Relaxed structures: P63/mmc K3Sb(0001) on R-3m Bi2Te3(0001)

4 cells of K3Sb(0001) on 7 of Bi2Te3(0001), with [2-1-10] along [41-50]; the film is strained by −3.6% and −3.6% in the plane and +1.4% along its normal. The learned potential PET-MAD placed the film on the substrate, for up to three pairs of terminations. DFT then relaxed up to 6 Å on each side of the interface, with the rest of the substrate held and the rest of the film rigid, and the same atoms of each slab alone.

The interface (42 Bi, 60 K, 20 Sb and 63 Te atoms), relaxed in r2SCAN+rVV10:
185
Lattice="-2.1966 11.4138 0 -8.7864 -7.6092 0 0 0 71.68" pbc="T T F"
Te -8.779 -7.604 7.541
Te -6.583 -3.8 7.541
Te -8.779 0.005 7.541
Te -4.386 0.005 7.541
Te -6.583 3.81 7.541
Te -2.189 3.81 7.541
Te -4.386 7.614 7.541
Bi -8.78 -2.531 9.248
Bi -4.386 -2.531 9.248
Bi -6.583 1.273 9.248
Bi -2.19 1.273 9.248
Bi -8.78 5.078 9.248
Bi -4.386 5.078 9.248
Bi -2.19 8.882 9.248
Te -8.783 -5.069 11.312
Te -6.586 -1.264 11.312
Te -2.193 -1.264 11.312
Te -8.783 2.54 11.312
Te -4.39 2.54 11.312
Te -6.586 6.345 11.312
Te -2.193 6.345 11.312
Bi -6.59 -3.805 13.349
Bi -8.786 0 13.349
Bi -4.393 0 13.349
Bi 0 0 13.349
Bi -6.59 3.805 13.349
Bi -2.197 3.805 13.349
Bi -4.393 7.609 13.349
Te -8.786 -2.536 15.068
Te -4.393 -2.536 15.068
Te -6.59 1.268 15.068
Te -2.197 1.268 15.068
Te -8.786 5.073 15.068
Te -4.393 5.073 15.068
Te -2.197 8.877 15.068
Te -8.786 -5.073 18.08
Te -6.59 -1.268 18.08
Te -2.197 -1.268 18.08
Te -8.786 2.536 18.08
Te -4.393 2.536 18.08
Te -6.59 6.341 18.08
Te -2.197 6.341 18.08
Bi -6.59 -3.805 19.799
Bi -8.786 0 19.799
Bi -4.393 0 19.799
Bi 0 0 19.799
Bi -6.59 3.805 19.799
Bi -2.197 3.805 19.799
Bi -4.393 7.609 19.799
Te -8.786 -2.536 21.837
Te -4.393 -2.536 21.837
Te -6.59 1.268 21.837
Te -2.197 1.268 21.837
Te -8.786 5.073 21.837
Te -4.393 5.073 21.837
Te -2.197 8.877 21.837
Bi -8.786 -5.073 23.876
Bi -6.59 -1.268 23.876
Bi -2.197 -1.268 23.876
Bi -8.786 2.536 23.876
Bi -4.393 2.536 23.876
Bi -6.59 6.341 23.876
Bi -2.197 6.341 23.876
Te -6.59 -3.805 25.595
Te -8.786 0 25.595
Te -4.393 0 25.595
Te 0 0 25.595
Te -6.59 3.805 25.595
Te -2.197 3.805 25.595
Te -4.393 7.609 25.595
Te -8.786 -2.536 28.607
Te -4.393 -2.536 28.607
Te -6.59 1.268 28.607
Te -2.197 1.268 28.607
Te -8.786 5.073 28.607
Te -4.393 5.073 28.607
Te -2.197 8.877 28.607
Bi -8.786 -5.073 30.326
Bi -6.59 -1.268 30.326
Bi -2.197 -1.268 30.326
Bi -8.786 2.536 30.326
Bi -4.393 2.536 30.326
Bi -6.59 6.341 30.326
Bi -2.197 6.341 30.326
Te -6.569 -3.779 32.401
Te -8.785 -0.002 32.413
Te -4.398 0.003 32.38
Te -0.034 0.01 32.403
Te -6.579 3.781 32.4
Te -2.204 3.808 32.418
Te -4.398 7.619 32.415
Bi -8.769 -2.577 34.345
Bi -8.778 5.077 34.316
Bi -4.426 5.092 34.347
Bi -2.156 8.906 34.343
Bi -4.401 -2.484 34.432
Bi -2.224 1.235 34.425
Bi -6.539 1.265 34.425
Te -8.785 -5.149 36.077
Te -8.738 2.596 36.078
Te -2.211 6.349 36.074
Te -6.688 6.379 36.085
Te -6.638 -1.277 36.202
Te -2.178 -1.276 36.203
Te -4.415 2.585 36.202
K -9.298 -3.03 38.687
K -4.395 0.002 38.733
K -10.305 1.085 38.691
K -4.587 5.763 38.69
K -6.714 2.629 39.447
K -5.522 -3.317 39.468
K -0.957 0.683 39.466
Sb -8.785 5.07 40.65
Sb -7.693 -0.596 40.652
Sb -3.263 3.153 40.65
Sb -4.428 8.856 40.655
K -2.199 6.342 41.729
K -8.611 -3.987 42.259
K -4.394 0.002 42.281
K -9.799 2.141 42.26
K -5.74 5.659 42.26
K -7.688 -0.631 44.199
K -3.294 3.174 44.199
K -8.786 5.076 44.199
K -4.393 8.881 44.199
Sb -8.786 -3.801 46.008
K -5.492 -3.167 46.008
Sb -4.393 0.003 46.008
K -1.098 0.638 46.008
Sb -9.885 1.905 46.008
K -6.59 2.54 46.008
Sb -5.491 5.71 46.008
K -2.197 6.344 46.008
K -7.688 -0.631 47.817
K -3.295 3.174 47.817
K -8.786 5.076 47.817
K -4.393 8.881 47.817
K -8.786 -3.801 49.62
K -4.393 0.003 49.62
K -9.884 1.906 49.62
K -5.491 5.71 49.62
K -5.491 -3.167 51.428
Sb -7.687 -0.631 51.429
K -1.098 0.637 51.428
K -6.589 2.54 51.428
Sb -3.294 3.174 51.429
Sb -8.786 5.076 51.429
K -2.196 6.344 51.428
Sb -4.392 8.881 51.429
K -8.786 -3.801 53.237
K -4.393 0.003 53.237
K -9.884 1.906 53.237
K -5.491 5.71 53.237
K -7.688 -0.631 55.041
K -3.294 3.174 55.041
K -8.786 5.076 55.041
K -4.393 8.881 55.041
K -5.492 -3.167 56.85
K -1.098 0.638 56.85
K -6.59 2.54 56.85
K -2.197 6.344 56.85
Sb -8.786 -3.801 56.85
Sb -4.393 0.003 56.85
Sb -9.885 1.905 56.85
Sb -5.491 5.71 56.85
K -7.688 -0.631 58.658
K -3.295 3.174 58.658
K -8.786 5.076 58.658
K -4.393 8.881 58.658
K -8.789 -3.804 60.477
K -4.396 0.001 60.477
K -9.888 1.903 60.477
K -5.495 5.708 60.477
K -5.486 -3.167 62.268
Sb -7.686 -0.632 62.318
K -1.092 0.637 62.268
K -6.584 2.54 62.268
Sb -3.293 3.173 62.318
Sb -8.784 5.075 62.318
K -2.191 6.344 62.268
Sb -4.391 8.88 62.318
K -8.784 -3.799 64.101
K -4.391 0.005 64.101
K -9.882 1.908 64.101
K -5.489 5.712 64.101

The strained slab of P63/mmc K3Sb(0001) alone (60 K and 20 Sb atoms), relaxed in r2SCAN+rVV10:
80
Lattice="-2.1966 11.4138 0 -8.7864 -7.6092 0 0 0 38.4" pbc="T T F"
K -8.794 -3.827 6.519
K -4.369 0.008 6.519
K -9.905 1.932 6.518
K -5.494 5.714 6.518
Sb -7.687 -0.626 8.318
Sb -3.29 3.173 8.322
Sb -8.782 5.08 8.325
Sb -4.388 8.881 8.319
K -5.484 -3.164 8.373
K -6.582 2.538 8.367
K -2.192 6.341 8.373
K -1.094 0.633 8.466
K -8.772 -3.778 10.157
K -4.416 -0.003 10.153
K -9.863 1.89 10.158
K -5.488 5.708 10.153
K -7.692 -0.635 11.98
K -3.298 3.17 11.98
K -8.79 5.072 11.98
K -4.397 8.877 11.98
Sb -8.79 -3.805 13.789
K -5.495 -3.171 13.789
Sb -4.397 -0.001 13.789
K -1.102 0.634 13.789
Sb -9.889 1.902 13.789
K -6.594 2.536 13.789
Sb -5.495 5.706 13.789
K -2.201 6.341 13.789
K -7.692 -0.635 15.598
K -3.299 3.17 15.598
K -8.79 5.072 15.598
K -4.397 8.877 15.598
K -8.79 -3.805 17.401
K -4.397 -0.001 17.401
K -9.888 1.902 17.401
K -5.495 5.706 17.401
K -5.495 -3.171 19.209
Sb -7.691 -0.634 19.21
K -1.102 0.633 19.209
K -6.593 2.536 19.209
Sb -3.298 3.17 19.21
Sb -8.789 5.073 19.21
K -2.2 6.34 19.209
Sb -4.396 8.877 19.21
K -8.79 -3.805 21.018
K -4.397 -0.001 21.018
K -9.888 1.902 21.018
K -5.495 5.706 21.018
K -7.692 -0.635 22.822
K -3.298 3.17 22.822
K -8.79 5.072 22.822
K -4.397 8.877 22.822
Sb -8.79 -3.805 24.631
K -5.495 -3.171 24.631
Sb -4.397 -0.001 24.631
K -1.102 0.634 24.631
Sb -9.889 1.902 24.631
K -6.594 2.536 24.631
Sb -5.495 5.706 24.631
K -2.201 6.341 24.631
K -7.692 -0.635 26.44
K -3.299 3.17 26.44
K -8.79 5.072 26.44
K -4.397 8.877 26.44
K -8.793 -3.807 28.258
K -4.4 -0.003 28.258
K -9.892 1.899 28.258
K -5.498 5.704 28.258
K -5.489 -3.171 30.049
K -1.096 0.634 30.049
K -6.588 2.536 30.049
K -2.195 6.34 30.049
Sb -7.69 -0.635 30.099
Sb -3.297 3.169 30.099
Sb -8.788 5.071 30.099
Sb -4.395 8.876 30.099
K -8.788 -3.803 31.882
K -4.395 0.001 31.882
K -9.886 1.904 31.882
K -5.493 5.708 31.882
